Relaxed surfaces of NbGe2 (Cmcm)

Miller indices refer to the conventional cell with roughly a = 3.7 Å, b = 14.5 Å, c = 3.7 Å. A slab's termination, or an adsorbate's site, needn't be the most stable one. Unless it was free, the lattice is the bulk crystal's, which may come from another functional.

A (010) slab (8 Ge and 4 Nb atoms), relaxed in r2SCAN:
12
Lattice="3.6826 0 0 0 3.6809 0 0 0 27.7872" pbc="T T F"
Ge 0 0.92 7.376
Nb 1.841 2.761 8.2
Ge 1.841 0.92 10.208
Ge 0 2.761 10.208
Nb 0 0.92 12.287
Ge 1.841 2.761 12.973
Ge 1.841 0.92 14.814
Nb 0 2.761 15.5
Ge 0 0.92 17.58
Ge 1.841 2.761 17.579
Nb 1.841 0.92 19.588
Ge 0 2.761 20.411

A (131) slab (20 Ge and 10 Nb atoms), relaxed in r2SCAN:
30
Lattice="5.2068 0 0 -1.2999 8.3783 0 0 0 24.3921" pbc="T T F"
Ge 0.55 1.619 7.346
Ge -0.655 4.919 7.408
Ge 1.933 4.918 7.431
Ge 0.692 7.855 7.391
Nb 3.276 7.364 7.752
Nb 3.195 2.335 7.914
Ge 3.177 0.411 9.668
Ge 1.913 3.63 9.837
Ge 4.531 3.647 9.813
Nb 0.644 6.09 9.839
Nb 0.588 1.151 10.086
Ge 3.252 6.598 10.127
Ge -0.645 7.699 12.026
Nb 3.26 4.8 12.064
Ge 1.958 2.369 12.206
Ge 4.549 2.369 12.186
Nb 1.947 8.316 12.328
Ge 0.645 5.417 12.366
Nb 0.712 3.587 14.306
Ge 1.955 6.519 14.265
Ge 1.976 1.091 14.579
Ge 4.594 1.108 14.555
Nb -0.644 7.026 14.553
Ge 3.33 4.327 14.725
Nb 3.312 2.403 16.479
Nb 1.93 5.752 16.64
Ge 0.75 3.119 17.046
Ge -0.692 5.261 17.001
Ge 0.655 8.198 16.985
Ge 3.274 8.198 16.961

A (021) slab (20 Ge and 10 Nb atoms), relaxed in r2SCAN:
30
Lattice="3.6826 0 0 -1.8413 8.2762 0 0 0 30.4243" pbc="T T F"
Ge 0.001 5.758 7.418
Ge 1.841 0.981 7.603
Nb 1.842 3.94 8.69
Nb 1.841 7.432 8.882
Ge 0 1.935 9.151
Ge 0 5.379 9.891
Ge 0 7.91 10.659
Ge 1.841 2.788 11.028
Nb 1.841 5.555 11.829
Nb 0 0.989 12.054
Ge 0 3.686 12.705
Ge 0 7.045 13.128
Ge 1.841 1.224 14.005
Ge 1.841 4.539 14.385
Nb 1.841 7.186 15.111
Nb 0 2.727 15.313
Ge 0 5.374 16.039
Ge 1.841 0.413 16.419
Ge 1.841 2.868 17.296
Ge 1.841 6.228 17.719
Nb 0 0.648 18.371
Nb 0 4.359 18.595
Ge 0 7.125 19.397
Ge 1.841 2.004 19.765
Ge 1.841 4.535 20.533
Ge 1.841 7.978 21.273
Nb 0 2.481 21.543
Nb -0.001 5.973 21.734
Ge 1.841 0.656 22.822
Ge 1.841 4.155 23.006

A (111) slab (40 Ge and 20 Nb atoms), relaxed in r2SCAN:
60
Lattice="7.6378 0 0 -1.7756 10.2612 0 0 0 27.6014" pbc="T T F"
Ge 3.927 1.448 7.389
Ge 2.584 9.162 7.415
Ge 0.366 4.788 8.174
Ge -0.537 9.918 8.16
Nb 1.472 2.264 8.599
Nb 0.571 7.478 8.573
Ge 6.152 3.022 8.667
Ge 5.272 8.164 8.706
Nb 6.137 0.402 9.192
Nb 5.439 5.573 9.296
Ge 2.802 6.446 9.635
Ge 3.212 3.926 9.753
Ge 3.611 1.334 9.958
Ge 2.272 9.001 9.955
Ge 0.237 2.17 10.79
Ge -0.622 7.292 10.796
Nb 0.646 4.825 10.956
Nb -0.218 9.977 10.959
Nb 5.215 2.877 11.632
Nb 4.313 8.013 11.618
Ge 6.309 0.406 11.747
Ge 5.421 5.532 11.792
Ge 2.285 6.357 12.404
Ge 2.725 3.79 12.459
Ge 1.814 8.908 12.515
Ge 3.129 1.228 12.566
Nb 0.691 2.142 13.441
Ge -0.42 4.585 13.36
Ge -1.322 9.705 13.355
Nb -0.178 7.272 13.451
Nb 5.152 0.197 14.151
Ge 5.395 2.884 14.241
Nb 4.284 5.327 14.16
Ge 4.521 8.025 14.247
Ge 1.846 6.241 15.035
Ge 2.25 3.679 15.142
Ge 1.385 8.822 15.086
Ge 2.69 1.112 15.198
Ge 7.191 1.937 15.809
Ge 6.304 7.063 15.855
Nb -0.241 4.592 15.969
Nb -1.114 9.717 15.983
Nb 4.329 2.644 16.646
Nb 3.417 7.753 16.643
Ge 5.596 0.177 16.805
Ge 4.738 5.299 16.812
Ge 1.363 6.135 17.644
Ge 0.927 8.729 17.647
Ge 1.763 3.543 17.849
Ge 2.172 1.024 17.966
Nb 7.173 1.896 18.306
Nb -1.162 7.067 18.41
Ge 6.46 4.447 18.935
Ge 5.565 9.566 18.895
Nb 3.502 5.205 19.003
Nb 2.627 10.252 19.028
Ge 4.608 2.681 19.428
Ge 3.736 7.812 19.441
Ge 1.047 6.022 20.213
Ge 0.615 8.568 20.186
